Relaxed surfaces of Bi8IrIn3Ta3SbO28 (P1)

Miller indices refer to the conventional cell with roughly a = 7.6 Å, b = 7.6 Å, c = 10.8 Å, alpha = 90.3°, beta = 90.7°, gamma = 90.3°. A slab's termination, or an adsorbate's site, needn't be the most stable one. Unless it was free, the lattice is the bulk crystal's, which may come from another functional.

A (010) slab (16 Bi, 6 In, 2 Ir, 56 O, 2 Sb and 6 Ta atoms), relaxed in r2SCAN with the first 35 atoms held:
88
Lattice="7.6052 0 0 0.1548 10.7324 0 0 0 29.0043" pbc="T T F"
Ta 7.627 5.506 11.581
Ta 3.796 0.164 11.677
O 1.473 6.81 11.83
Bi 7.425 10.575 11.893
O 6.236 6.72 11.978
O 2.658 9.347 11.979
O 5.457 9.602 12.048
Bi 1.776 2.846 13.167
O 3.623 4.019 13.262
O 7.708 9.05 13.437
O 0.177 4.766 13.477
In 5.77 8.096 13.533
O 3.719 0.662 13.607
In 1.979 8.103 13.623
O 7.419 1.436 13.817
O 3.886 7.132 13.753
Bi 5.579 2.593 13.921
O 1.617 6.539 15.083
Bi 3.602 5.592 15.24
O 6.408 6.83 15.17
O 2.346 9.537 15.215
O 5.254 9.38 15.289
Ta 0.108 5.26 15.41
Sb 3.694 0.029 15.526
O 6.138 4.003 15.572
Bi 0.266 0.238 15.71
O 5.09 1.43 15.764
O 2.218 1.353 15.871
O 1.364 3.976 15.934
O 4.086 6.803 17.04
Bi 5.894 7.958 16.955
O 0.026 1.805 17.256
O 7.567 5.93 17.31
Ir 1.877 2.713 17.403
In 5.715 2.754 17.395
O 1.573 5.883 6.825
O 6.487 6.729 7.4
O 5.024 9.281 7.455
Bi 3.356 4.946 7.604
O 2.254 9.659 7.655
Ta 0.093 5.333 7.912
O 6.476 3.935 7.965
Bi 0.353 0.231 8.095
O 5.126 1.23 8.13
Sb 3.85 10.711 8.055
O 2.264 1.394 8.264
O 1.609 3.995 8.399
Bi 5.612 7.865 8.886
O 3.86 6.523 9.018
In 5.784 2.667 9.561
O 0.119 1.702 9.72
O 0.203 6.041 9.675
Ir 1.939 2.674 9.807
O 3.766 3.639 9.784
O 0.319 9.518 9.814
O 3.786 10.058 9.88
Bi 2.08 8.261 10.122
O 6.095 4.235 11.104
O 5.207 1.365 11.247
O 1.382 3.951 11.308
Bi 4.115 5.146 11.349
O 2.315 1.446 11.459
O 3.732 10.129 17.442
O 3.737 3.636 17.463
O 0.317 9.484 17.509
Bi 2.181 8.416 17.61
O 5.286 1.188 18.773
O 1.584 4.054 18.929
O 2.35 1.525 18.964
Bi 3.693 5.126 19.011
O 6.155 4.085 19.063
Ta 7.663 5.571 19.256
Bi 7.143 0.178 19.375
Ta 3.739 0.119 19.478
O 1.608 6.722 19.493
O 6.277 6.831 19.512
O 2.586 9.365 19.589
O 5.434 9.728 19.982
O 3.886 3.773 20.648
O 7.377 1.846 20.733
Bi 2.068 2.614 20.86
O 7.669 4.893 21.075
O 3.416 0.823 21.158
Bi 6.085 3.436 21.207
In 2.044 8.013 21.16
In 5.815 8.037 21.157
O 0.147 8.579 21.617
O 3.928 7.509 21.731

A (010) slab (16 Bi, 6 In, 2 Ir, 56 O, 2 Sb and 6 Ta atoms), relaxed in r2SCAN with the first 34 atoms held:
88
Lattice="7.6052 0 0 0.1548 10.7324 0 0 0 29.0475" pbc="T T F"
Ir 1.901 2.687 11.687
In 5.739 2.728 11.678
O 3.821 10.188 11.729
O 3.749 3.627 11.823
O 0.324 9.379 11.953
Bi 2.149 8.249 12.081
O 5.255 1.345 13.244
O 1.354 3.944 13.199
O 6.055 4.204 13.196
O 2.361 1.496 13.322
Bi 4.075 5.159 13.32
Ta 7.627 5.506 13.497
Ta 3.796 0.164 13.594
O 1.473 6.81 13.747
Bi 7.425 10.575 13.81
O 6.236 6.72 13.895
O 2.658 9.347 13.895
O 5.457 9.602 13.964
Bi 1.776 2.846 15.083
O 3.623 4.019 15.179
O 0.177 4.766 15.394
In 5.77 8.096 15.45
O 7.708 9.05 15.353
O 3.719 0.662 15.524
In 1.979 8.103 15.539
O 7.419 1.436 15.733
O 3.886 7.132 15.67
Bi 5.579 2.593 15.838
O 1.617 6.539 17
O 6.408 6.83 17.087
O 2.346 9.537 17.132
Bi 3.602 5.592 17.156
O 5.254 9.38 17.205
Ta 0.108 5.26 17.326
O 7.661 8.569 7.314
O 0.274 4.552 7.84
O 3.868 7.341 7.798
O 3.936 0.69 7.976
In 5.797 8.149 7.966
Bi 1.701 2.797 8.081
In 1.876 8.076 8.073
Bi 5.405 2.398 8.154
O 3.678 3.878 8.183
O 7.498 1.555 8.368
O 1.666 6.455 9.37
O 6.351 6.698 9.408
O 2.346 9.568 9.449
Bi 3.73 5.604 9.463
Ta 7.631 5.159 9.583
O 5.311 9.325 9.649
Sb 3.748 0.009 9.797
O 6.142 3.966 9.913
Bi 0.175 0.241 10.031
O 2.242 1.374 10.13
O 5.192 1.373 10.119
O 1.45 3.844 10.092
Bi 6.003 7.813 11.4
O 0.067 1.765 11.578
O 7.607 5.897 11.586
O 4.147 6.837 11.552
O 6.135 4.02 17.493
Sb 3.884 10.72 17.457
O 5.105 1.448 17.624
Bi 0.337 0.256 17.673
O 2.291 1.308 17.942
O 1.298 3.957 17.935
Bi 5.785 7.903 19
O 3.99 6.667 19.139
In 5.747 2.819 19.247
O 7.615 6.115 19.163
O 0.142 1.818 19.349
Ir 1.965 2.775 19.416
O 3.812 3.792 19.375
O 3.894 10 19.372
O 7.648 9.597 20.086
O 5.38 1.122 20.324
Bi 1.791 8.319 20.264
O 1.279 4.188 20.658
Bi 4.17 5.249 20.943
Ta 7.58 5.499 20.924
O 2.682 1.647 21.022
O 6.079 4.098 20.965
Ta 3.742 0.137 21.101
O 5.891 6.623 21.054
Bi 7.018 0.465 21.432
O 1.063 6.857 21.679
O 2.601 9.562 21.699
O 5.295 10.437 22.323

A (011) slab (16 Bi, 6 In, 2 Ir, 56 O, 2 Sb and 6 Ta atoms), relaxed in r2SCAN with the first 35 atoms held:
88
Lattice="7.6052 0 0 0.1302 13.1912 0 0 0 27.35" pbc="T T F"
O 6.278 1.041 11.395
O 5.255 7.535 11.435
O 1.487 0.753 11.492
O 3.623 10.835 11.466
O 0.17 4.587 11.943
Bi 1.776 9.823 12.066
Bi 3.472 0.071 12.168
Bi 5.764 2.993 12.198
Ta 3.796 6.774 12.403
Ta 7.714 13.089 12.499
Bi 1.994 3.739 12.702
Bi 7.271 6.636 12.766
Bi 5.579 10.053 12.828
O 3.956 2.1 12.935
O 7.419 9.049 13.412
O 6.138 12.158 13.359
O 2.503 5.684 13.546
O 5.303 5.933 13.454
O 7.436 1.545 13.661
O 3.719 8.296 13.689
O 1.364 12.346 13.669
O 1.318 3.529 14.893
O 7.553 6.286 14.907
O 5.09 10.171 15.004
O 6.082 3.542 15.066
O 2.218 10.17 15.136
O 3.725 13.011 15.166
Ta 7.472 2.322 15.444
Bi 3.92 1.935 15.5
In 5.615 5.563 15.538
In 1.824 5.621 15.607
Sb 3.694 8.891 15.62
Bi 0.266 9.168 15.65
Ir 1.877 12.166 15.599
In 5.715 12.194 15.568
O 7.697 10.096 7.639
O 7.478 2.014 8.583
O 2.421 6.154 8.705
O 1.378 12.428 8.827
O 5.357 5.9 8.853
O 6.085 12.277 8.902
O 3.72 8.626 9.024
Ta 7.667 11.077 9.096
Sb 3.854 4.722 9.207
Bi 7.618 4.072 9.31
Bi 4.129 10.774 9.3
In 5.738 1.084 9.359
In 1.696 1.156 9.437
Ir 1.92 7.786 9.435
In 5.753 7.827 9.408
O 0.159 7.253 9.874
O 5.996 9.876 9.852
O 3.747 0.689 10.01
O 5.628 3.288 10.046
O 1.405 9.666 9.963
O 1.784 3.2 10.063
O 3.631 5.189 11.204
O 2.368 7.729 11.347
O 0.188 11.515 11.342
O 5.889 1.089 15.877
O 1.247 0.85 16.112
O 2.187 7.711 16.109
O 7.66 11.403 16.084
O 5.124 7.655 16.19
O 3.765 4.907 16.35
O 0.267 2.78 17.364
O 5.218 11.594 17.515
O 2.344 12.066 17.541
O 1.38 5.256 17.638
O 3.598 9.371 17.594
O 6.371 5.877 17.707
O 3.581 1.772 17.788
O 0.099 9.111 17.983
Bi 1.648 0.875 18.289
Bi 5.539 7.743 18.331
Ta 7.351 4.306 18.422
Bi 3.365 4.644 18.421
O 5.58 3.507 18.706
Bi 1.962 8.311 18.74
Bi 6.978 11.37 18.7
O 3.801 6.652 18.897
Ta 3.732 11.22 18.899
O 6.619 0.389 18.96
Bi 4.994 1.521 19.503
O 2.406 10.145 19.747
O 3.568 12.895 19.7
O 5.282 10.555 19.802
O 0.463 4.216 20.027

A (100) slab (16 Bi, 6 In, 2 Ir, 56 O, 2 Sb and 6 Ta atoms), relaxed in r2SCAN with the first 33 atoms held:
88
Lattice="7.6334 0 0 -0.0358 10.7335 0 0 0 29.0997" pbc="T T F"
O 5.596 5.9 11.635
O 2.171 1.274 11.705
Bi 0.18 10.433 11.798
O 0.413 6.681 12.842
O 3.395 6.698 12.817
O 3.952 3.832 12.897
O 7.204 4.112 13.055
Bi 5.274 7.795 13.261
In 5.747 2.538 13.389
Ir 1.877 7.941 13.378
Bi 2.289 2.378 13.546
O 7.343 1.104 13.742
O 0.339 9.292 13.734
O 3.507 9.131 13.86
O 4.105 1.279 14.045
Bi 7.351 5.03 15.054
O 5.368 6.596 15.091
O 1.938 0.414 15.19
O 2.01 6.976 15.212
O 5.701 9.953 15.237
Sb -0.016 10.592 15.227
O 5.868 3.481 15.312
Ta 3.769 10.443 15.315
O 1.52 3.819 15.527
Bi 3.511 5.444 15.521
O 0.222 9.172 16.604
O 7.407 1.219 16.652
O 4.166 0.983 16.841
O 3.419 9.24 16.756
Bi 6.015 7.996 17.07
In 5.645 2.49 17.18
In 1.856 7.845 17.215
Bi 1.433 2.637 17.317
Bi 7.1 4.908 6.93
O 2.112 0.015 7.192
Sb 0.14 0.011 7.513
O 5.331 9.493 7.507
O 5.952 3.413 7.556
O 2.851 7.969 7.788
Bi 3.589 5.994 7.871
O 5.773 6.351 7.851
O 1.262 4.539 8.022
Ta 3.734 10.268 8.037
O 4.335 1.178 8.609
O 0.031 1.391 8.936
O 0.232 9.269 8.887
Bi 6.072 8.063 9.369
In 5.698 2.568 9.464
Bi 1.478 3.046 9.555
In 1.882 8.025 9.716
O 3.464 9.634 9.772
O 3.378 6.493 9.937
O 4.158 3.974 10.034
O 0.153 6.754 10.068
O 7.265 3.824 10.312
O 5.493 1.61 11.412
O 1.809 4.738 11.384
Ta 3.728 5.124 11.441
O 5.945 9.238 11.401
Ta 7.525 5.429 11.533
O 1.752 8.917 11.609
Bi 4.003 10.722 11.638
O 3.373 6.358 17.461
O 4.099 3.854 17.63
O 0.033 6.686 17.748
O 7.285 3.784 17.856
Bi 3.954 0.029 18.843
O 1.791 4.598 19.029
Ta 3.682 5.054 19.031
O 5.579 1.441 19.064
O 1.851 8.911 19.094
O 5.58 5.855 19.231
O 5.523 8.924 19.217
Ta 7.515 5.215 19.302
O 2.097 1.282 19.546
Bi 0.075 10.716 19.747
O 3.339 6.709 20.11
O 3.977 3.792 20.501
O 0.57 6.564 20.536
O 7.003 4.082 20.659
Ir 1.819 7.997 20.706
Bi 5.194 7.588 20.807
In 5.762 2.42 20.946
O 0.399 9.192 21.205
O 7.479 1.301 21.321
Bi 2.432 2.417 21.323
O 4.131 1.313 21.634
O 3.241 8.564 21.683

A (01-1) slab (16 Bi, 6 In, 2 Ir, 56 O, 2 Sb and 6 Ta atoms), relaxed in r2SCAN with the first 35 atoms held:
88
Lattice="7.6052 0 0 0.1794 13.1491 0 0 0 27.1968" pbc="T T F"
O 6.079 1.403 11.401
O 4.135 4.586 11.37
O 5.303 7.701 11.44
O 2.395 7.871 11.471
O 7.623 10.825 11.86
Bi 5.943 5.575 11.971
Bi 4.099 2.108 12.056
Bi 1.98 12.351 12.149
Ta 0.046 2.288 12.402
Sb 3.898 8.688 12.435
Bi 5.783 11.707 12.616
Bi 0.47 8.751 12.706
Bi 2.173 5.344 12.841
O 3.647 0.101 12.908
O 6.261 3.046 13.43
O 1.498 3.205 13.362
O 0.349 6.338 13.393
O 5.294 9.69 13.442
O 0.201 0.585 13.516
O 2.422 9.565 13.484
O 3.846 7.127 13.68
O 6.342 11.896 14.78
O 0.23 9.129 14.875
O 2.682 5.185 14.956
O 3.911 2.351 15.115
O 1.568 11.665 15.058
O 5.482 5.353 15.16
Bi 3.627 0.235 15.432
Ta 0.312 13.014 15.377
In 5.794 3.264 15.495
Ir 2.081 9.783 15.522
In 5.919 9.822 15.538
In 2.003 3.218 15.572
Bi 7.45 6.234 15.599
Ta 3.976 6.622 15.61
O 3.771 12.309 7.969
O 6.195 3.198 8.708
O 5.517 9.827 8.727
O 2.717 9.597 8.765
O 1.418 2.776 8.914
O 3.956 6.803 8.862
O 0.079 0.089 8.96
O 1.286 5.626 8.968
Bi 4.242 4.648 9.148
Ta 3.915 10.986 9.196
In 5.805 0.956 9.334
Ta 0.227 4.099 9.283
In 2.035 7.686 9.331
In 5.747 7.832 9.343
Ir 1.95 0.858 9.377
Bi 7.413 10.934 9.402
O 7.709 8.406 9.637
O 6.185 5.602 9.77
O 3.821 1.631 9.919
O 5.639 12.055 9.994
O 2.511 12.183 10.117
O 1.335 1.279 11.197
O 0.122 3.906 11.193
O 3.998 10.327 11.306
O 1.639 1.111 15.738
O 6.399 1.28 16.089
O 2.599 7.913 16.098
O 3.941 10.449 16.144
O 0.12 4.054 16.161
O 5.523 7.698 16.295
O 7.666 12.434 17.268
O 3.616 5.96 17.368
O 1.687 9.942 17.484
O 2.469 3.517 17.623
O 6.251 10.131 17.627
O 3.639 0.215 17.68
O 5.285 3.338 17.835
O 0.306 6.327 17.909
Bi 4.165 10.769 18.247
Bi 6.262 0.857 18.258
Bi 1.977 7.98 18.443
Bi 0.683 4.208 18.632
Sb 3.988 4.527 18.595
Bi 5.947 7.625 18.684
O 0.571 1.715 18.772
Ta 0.191 10.945 18.757
O 4.045 8.7 18.91
Bi 2.356 0.726 19.286
O 5.294 5.697 19.43
O 1.786 11.942 19.381
O 0.356 9.256 19.605
O 6.524 11.962 19.623
O 2.551 4.686 19.86

A (1-10) slab (16 Bi, 6 In, 2 Ir, 56 O, 2 Sb and 6 Ta atoms), relaxed in r2SCAN with the first 34 atoms held:
88
Lattice="10.758 0 0 -0.1348 10.7327 0 0 0 27.6687" pbc="T T F"
O 9.442 9.239 11.666
O 4.22 3.916 11.83
Bi 2.739 8.146 12.165
Bi 8.428 2.476 12.321
In 2.611 2.639 12.518
Ir 7.96 8.036 12.48
Ta -0.116 10.565 12.506
Ta 5.305 5.481 12.604
Bi 5.618 10.504 12.556
Bi 10.656 5.567 12.846
O 6.559 6.762 13.138
O 1.34 1.121 13.327
O 3.959 9.292 13.556
O 9.361 0.525 13.736
O 9.361 7.087 13.685
O 0.667 9.373 13.776
O 7.11 9.38 13.816
O 6.14 4.19 13.891
O 3.91 1.674 13.951
O 1.833 3.999 13.959
O 3.981 5.957 14.019
O 6.754 1.19 14.285
O 9.269 3.93 14.262
O 1.203 6.509 14.348
Bi 2.62 0.137 14.823
Sb 7.902 10.692 15.12
In 5.362 2.612 15.161
Bi 7.648 5.127 15.199
Ta 2.528 5.201 15.238
In -0.1 7.973 15.209
Bi 4.883 7.865 15.392
Bi 10.485 2.765 15.592
O 9.058 9.286 15.928
O 3.731 3.891 16.078
Bi 5.481 5.623 7.629
O 7.062 4.25 8.454
O 4.072 7.008 8.514
O 4.195 4.334 8.796
O 1.144 1.463 8.933
O 9.545 5.95 8.856
O 6.728 6.76 8.977
Sb 2.512 0.198 9.624
Ta 8.026 5.263 9.716
Bi 2.701 5.509 9.753
Bi 10.122 7.842 9.942
In 0.135 2.773 10.045
In 5.288 7.95 9.966
Bi 5.301 2.849 10.278
O 9.093 3.775 10.506
O 3.799 9.243 10.675
O 3.46 1.469 10.82
O 1.583 3.893 10.999
O 6.564 4.844 11.142
O 8.642 6.772 11.086
O 0.798 6.898 11.126
O 1.217 10.114 11.081
O 6.807 1.573 11.296
O 4.123 6.508 11.266
O 6.577 8.889 11.308
O 10.119 1.427 11.445
O 8.889 1.309 16.286
O 6.841 3.559 16.449
O 3.12 6.831 16.352
O 6.436 6.869 16.412
O 6.575 9.974 16.474
O 1.799 1.417 16.599
O 1.197 4.657 16.559
O 4.721 1.335 16.711
O 9.62 6.747 16.684
O 1.073 9.022 16.668
O 3.907 9.224 17.105
O 9.587 3.854 17.191
Bi 7.75 8.283 17.565
Bi 3.205 2.455 17.728
In 8.018 2.537 17.839
Ta 10.511 5.554 17.814
Ir 2.357 8.069 17.79
Ta 5.085 10.587 18.045
Bi 0.173 10.504 18.166
O 1.304 6.634 18.356
O 6.616 1.215 18.722
O 3.861 0.553 19.032
O 9.16 9.586 18.971
O 1.7 9.249 19.092
O 6.204 9.403 19.059
O 9.216 1.646 19.292
O 9.647 5.54 19.342
Bi 7.967 0.178 20.069

A (1-12) slab (24 Bi, 9 In, 3 Ir, 84 O, 3 Sb and 9 Ta atoms), relaxed in r2SCAN with the first 44 atoms held:
132
Lattice="10.758 0 0 -0.0949 15.2804 0 0 0 25.207" pbc="T T F"
O 3.999 9.706 11.24
O 3.401 13.573 11.349
In 0.003 0.002 11.448
Bi 5.658 11.27 11.388
Ta 10.682 11.348 11.396
O 3.291 5.894 11.467
Bi 4.923 7.399 11.532
In 10.698 7.605 11.478
O 0.707 9.608 11.452
O 7.15 9.585 11.486
O 6.959 13.416 11.479
O 7.232 1.833 11.576
O 6.295 5.693 11.568
O 3.91 1.571 11.743
O 0.781 2.016 11.664
Ta 10.704 3.839 11.665
O 9.707 5.598 11.696
O 9.981 13.239 11.709
Bi 5.297 3.729 11.896
Bi 5.031 15.086 11.861
O 9.266 10.97 12.755
O 1.2 4.369 12.947
O 9.097 8.026 12.915
O 1.246 11.681 12.888
O 9.13 0.26 13.001
O 9.38 3.177 13.003
O 1.343 15.065 13.027
Bi 8.333 13.351 13.132
Bi 8.137 6.036 13.236
O 1.19 7.232 13.179
Bi 2.289 1.756 13.252
Ta 7.927 1.781 13.331
Sb 7.942 9.593 13.336
Bi 2.525 9.928 13.251
Ir 2.601 5.735 13.381
In 2.516 13.327 13.386
O 6.602 3.336 13.625
O 4.002 4.212 13.564
O 6.66 11.053 13.614
O 4.083 7.162 13.654
O 3.815 11.631 13.719
O 6.6 8.17 13.842
O 4.125 14.717 13.802
O 6.552 0.56 13.967
O 5.284 14.636 6.35
Bi 10.39 3.536 6.999
O 5.647 5.916 7.124
O 4.792 9.098 7.248
O 4.73 2.154 7.276
In 5.792 11.292 7.364
O 9.007 2.186 7.566
Bi 10.094 11.044 7.644
Ta 5.216 0.388 7.738
O 2.011 5.655 7.71
O 1.801 13.469 7.748
O 8.833 9.333 7.757
In 5.308 4.025 7.853
Bi 0.237 14.919 7.896
O 1.099 2.32 7.979
O 9.638 5.306 7.998
Ta 5.342 7.556 8.029
Bi 10.565 7.661 8.038
O 0.873 9.67 8.114
O 9.687 13.301 8.224
O 6.838 0.353 8.732
O 3.864 11.937 9.033
O 3.912 14.932 9.019
O 6.877 3.664 9.105
O 3.776 4.152 9.248
O 6.715 7.976 9.174
O 3.981 7.1 9.254
Ta 2.453 5.728 9.433
Bi 2.719 10.099 9.405
O 6.655 10.935 9.409
Bi 7.91 13.755 9.385
In 8.132 1.949 9.479
Sb 2.663 13.437 9.494
Bi 2.424 2.399 9.555
Bi 8.274 5.299 9.634
Ir 8.037 9.445 9.619
O 1.143 7.121 9.786
O 9.372 7.882 9.809
O 9.496 10.939 9.816
O 1.255 14.896 9.832
O 9.311 0.17 9.879
O 1.415 11.893 10.092
O 9.407 3.504 10.188
O 1.333 4.239 10.195
O 1.614 5.653 15.14
O 8.834 9.727 15.065
O 6.275 5.81 15.226
O 9.262 5.82 15.233
In 5.269 11.469 15.228
O 1.525 13.268 15.246
O 8.877 1.891 15.252
In 5.295 3.829 15.264
Ta 5.231 7.58 15.265
O 1.576 9.67 15.442
O 4.255 1.772 15.485
Bi 0.169 7.564 15.478
O 4.478 9.384 15.504
Ta 5.238 15.239 15.519
Bi 10.54 3.711 15.561
O 6.124 13.462 15.592
O 1.226 1.846 15.724
Bi 10.438 11.412 15.908
O 9.116 13.251 15.857
Bi 10.451 0.023 15.988
O 3.927 6.82 16.459
O 6.549 0.699 16.686
O 6.512 7.903 16.747
O 3.734 11.847 16.714
O 3.777 14.573 16.663
O 3.77 4.162 16.755
O 6.589 11.034 16.82
Ir 7.919 2.163 16.947
O 6.499 3.341 16.933
Sb 2.441 5.604 16.858
Bi 7.855 6.045 16.937
Ta 2.277 13.329 16.897
In 7.956 9.426 16.96
Bi 2.803 2.186 17.094
Bi 2.874 9.937 17.072
O 9.142 3.622 17.192
O 9.179 7.73 17.163
Bi 7.584 12.832 17.296
O 1.293 4.082 17.359
O 1.317 7.066 17.375
O 9.158 0.762 17.478
O 1.322 11.706 17.498
O 1.059 14.613 17.543
O 9.123 11.107 17.566

A (-111) slab (24 Bi, 9 In, 3 Ir, 84 O, 3 Sb and 9 Ta atoms), relaxed in r2SCAN with the first 54 atoms held:
132
Lattice="10.758 0 0 5.2242 11.975 0 0 0 29.1685" pbc="T T F"
Bi 10.656 7.556 11.703
O 9.361 9.291 11.767
O 3.496 2.936 11.857
O 7.054 3.011 12.046
O 10.076 3.173 12.286
Bi 8.428 4.56 12.626
O 3.981 8.433 12.574
O 11.961 9.074 12.619
In 2.611 4.794 12.729
In 10.658 10.768 12.728
O 3.833 0.29 12.778
O 1.336 1.215 12.933
Bi 4.883 10.755 12.94
O 6.14 6.798 13.256
O 12.591 6.657 13.403
O 6.684 0.291 13.615
O 9.269 6.733 13.704
O 9.577 0.72 13.831
Ta 10.777 2.283 13.984
Bi 7.648 8.224 14.001
Ta 13.286 8.307 14.002
Bi 5.753 2.251 14.055
O 12.098 3.804 14.136
O 14.009 10.221 14.349
O 3.91 4.578 14.444
O 6.255 10.254 14.571
O 9.667 10.345 14.702
O 9.361 3.455 14.769
Bi 8.098 11.945 14.769
O 6.754 4.296 14.96
Ir 8.095 0.013 15.1
In 5.362 5.961 15.101
O 3.731 7.516 15.343
Bi 10.485 6.291 15.417
O 11.911 8.527 15.361
O 4.093 1.62 15.495
O 0.802 1.791 15.654
O 7.245 1.816 15.686
O 6.797 7.392 15.803
Bi 2.62 3.599 15.914
Sb 8.037 3.574 16.259
O 11.918 11.148 16.261
O 9.579 8.018 16.376
Ta 10.664 9.764 16.361
Bi 5.257 9.949 16.539
O 14.72 11.685 16.603
O 8.855 5.33 16.693
O 12.413 5.405 16.882
O 4.677 5.567 17.123
O 9.34 10.826 17.41
Bi 13.787 6.954 17.463
O 6.562 11.467 17.455
In 10.793 1.187 17.564
In 7.97 7.188 17.565
O 4.745 0.895 7.589
O 6.769 6.979 7.85
In 7.998 2.417 8.006
O 9.495 6.205 8.005
O 14.83 9.887 8.042
Bi 10.082 8.276 8.147
Bi 2.967 2.066 8.234
O 11.988 10.715 8.243
In 5.475 8.409 8.27
O 11.668 4.064 8.398
O 7.258 4.28 8.459
O 3.753 3.912 8.877
O 6.705 9.955 8.906
Bi 12.897 5.547 9.048
Ta 7.914 5.941 9.01
Ta 10.707 11.839 9.007
O 9.415 10.38 9.227
Bi 5.495 11.757 9.187
O 6.699 1.483 9.391
O 11.598 7.812 9.537
O 9.342 2.023 9.574
Bi 13.396 9.627 9.623
O 8.72 7.899 9.749
O 4.287 7.811 9.898
O 3.934 1.128 9.958
O 1.405 1.91 10.119
In 10.658 3.578 10.2
Ir 7.976 9.644 10.376
O 6.532 6.133 10.508
Bi 5.196 3.881 10.557
O 9.056 5.082 10.553
O 14.747 11.226 10.574
O 12.165 5.025 10.946
O 7.043 11.414 10.926
O 11.444 11.515 10.891
Bi 7.918 1.101 11.164
Sb 2.659 1.185 11.452
Ta 5.289 7.306 11.498
O 6.551 8.771 11.474
O 4.249 5.562 11.584
O 9.197 2.706 17.607
Bi 5.032 1.211 17.758
O 6.693 3.53 17.8
O 11.593 9.127 18.047
O 7.279 9.072 18.237
O 1.214 2.615 18.546
O 4.174 3.093 18.698
O 3.188 0.754 18.833
Bi 13.042 10.638 18.843
Ta 7.884 10.707 18.807
Ta 5.331 4.721 18.919
O 6.776 6.099 18.862
O 14.694 9.243 19.005
Bi 11.06 4.64 19.053
O 9.193 7.19 19.436
O 6.166 0.552 19.546
O 9.739 0.802 19.497
Bi 8.053 2.635 19.548
O 3.972 5.881 19.668
Ir 2.684 2.364 19.948
In 10.785 8.417 19.884
O 9.277 10.248 20.144
O 9.318 4.141 20.225
O 11.934 6.601 20.174
O 6.602 11.059 20.25
O 2.095 4.124 20.279
O 6.256 4.174 20.446
O 11.96 9.998 20.631
Bi 7.707 6.227 20.785
Ta 0.238 0.468 20.9
Bi 4.769 9.069 21.064
O 3.77 1.52 21.19
O 6.328 7.723 21.175
Bi 10.449 11.7 21.206
O 1.249 1.953 21.308
Sb 2.733 6.005 21.293
O 14.013 7.823 21.698
O 15.294 11.857 22.28

A (-111) slab (24 Bi, 9 In, 3 Ir, 84 O, 3 Sb and 9 Ta atoms), relaxed in r2SCAN with the first 54 atoms held:
132
Lattice="10.758 0 0 5.2242 11.975 0 0 0 29.1685" pbc="T T F"
Bi 10.656 7.556 11.703
O 9.361 9.291 11.767
O 3.496 2.936 11.857
O 7.054 3.011 12.046
O 10.076 3.173 12.286
Bi 8.428 4.56 12.626
O 3.981 8.433 12.574
O 11.961 9.074 12.619
In 2.611 4.794 12.729
In 10.658 10.768 12.728
O 3.833 0.29 12.778
O 1.336 1.215 12.933
Bi 4.883 10.755 12.94
O 6.14 6.798 13.256
O 12.591 6.657 13.403
O 6.684 0.291 13.615
O 9.269 6.733 13.704
O 9.577 0.72 13.831
Ta 10.777 2.283 13.984
Bi 7.648 8.224 14.001
Ta 13.286 8.307 14.002
Bi 5.753 2.251 14.055
O 12.098 3.804 14.136
O 14.009 10.221 14.349
O 3.91 4.578 14.444
O 6.255 10.254 14.571
O 9.667 10.345 14.702
O 9.361 3.455 14.769
Bi 8.098 11.945 14.769
O 6.754 4.296 14.96
Ir 8.095 0.013 15.1
In 5.362 5.961 15.101
O 3.731 7.516 15.343
Bi 10.485 6.291 15.417
O 11.911 8.527 15.361
O 4.093 1.62 15.495
O 0.802 1.791 15.654
O 7.245 1.816 15.686
O 6.797 7.392 15.803
Bi 2.62 3.599 15.914
Sb 8.037 3.574 16.259
O 11.918 11.148 16.261
O 9.579 8.018 16.376
Ta 10.664 9.764 16.361
Bi 5.257 9.949 16.539
O 14.72 11.685 16.603
O 8.855 5.33 16.693
O 12.413 5.405 16.882
O 4.677 5.567 17.123
O 9.34 10.826 17.41
Bi 13.787 6.954 17.463
O 6.562 11.467 17.455
In 10.793 1.187 17.564
In 7.97 7.188 17.565
O 4.759 0.92 7.583
O 14.654 9.627 7.844
O 6.785 6.979 7.857
In 8.003 2.415 7.983
O 9.503 6.197 8.014
Bi 10.074 8.276 8.144
Bi 3.017 2.08 8.199
In 5.453 8.392 8.22
O 11.949 10.706 8.234
O 11.682 4.063 8.406
O 7.256 4.27 8.493
O 3.782 3.926 8.865
O 6.639 9.946 8.944
Ta 7.919 5.941 9.014
Ta 10.695 11.836 9.015
Bi 12.91 5.548 9.05
O 9.382 10.382 9.209
Bi 5.571 11.869 9.248
O 6.708 1.475 9.377
O 11.599 7.823 9.528
Bi 13.412 9.585 9.539
O 9.354 2.032 9.565
O 8.713 7.896 9.754
O 3.91 1.129 9.941
O 4.315 7.815 9.908
O 1.367 1.888 10.148
In 10.654 3.595 10.201
Ir 7.961 9.638 10.378
Bi 5.238 3.916 10.547
O 6.53 6.11 10.518
O 14.772 11.233 10.501
O 9.067 5.096 10.563
O 12.17 5.027 10.946
O 7.054 11.421 10.933
O 11.397 11.545 10.889
Bi 7.921 1.095 11.141
Sb 2.669 1.2 11.463
Ta 5.286 7.309 11.503
O 6.568 8.768 11.506
O 4.248 5.568 11.587
O 9.195 2.703 17.604
Bi 5.029 1.209 17.759
O 6.692 3.528 17.797
O 11.589 9.13 18.048
O 7.274 9.071 18.228
O 1.221 2.622 18.533
O 4.166 3.093 18.683
Bi 13.039 10.637 18.85
Ta 7.884 10.702 18.809
O 3.194 0.742 18.851
Ta 5.328 4.717 18.918
O 6.772 6.098 18.86
O 14.693 9.241 19
Bi 11.064 4.641 19.054
O 9.188 7.195 19.437
O 6.166 0.547 19.54
O 9.745 0.804 19.497
Bi 8.052 2.634 19.547
O 3.963 5.867 19.668
Ir 2.688 2.366 19.943
In 10.783 8.418 19.889
O 9.275 10.245 20.144
O 9.317 4.139 20.221
O 11.93 6.604 20.177
O 6.599 11.047 20.249
O 2.066 4.124 20.303
O 6.255 4.167 20.44
O 11.957 10.002 20.635
Bi 7.705 6.226 20.782
Ta 0.241 0.46 20.9
Bi 4.765 9.063 21.064
O 3.83 1.585 21.184
O 6.329 7.723 21.172
Bi 10.44 11.714 21.204
O 1.273 1.929 21.312
Sb 2.726 5.995 21.297
O 14.011 7.817 21.691
O 15.297 11.852 22.281
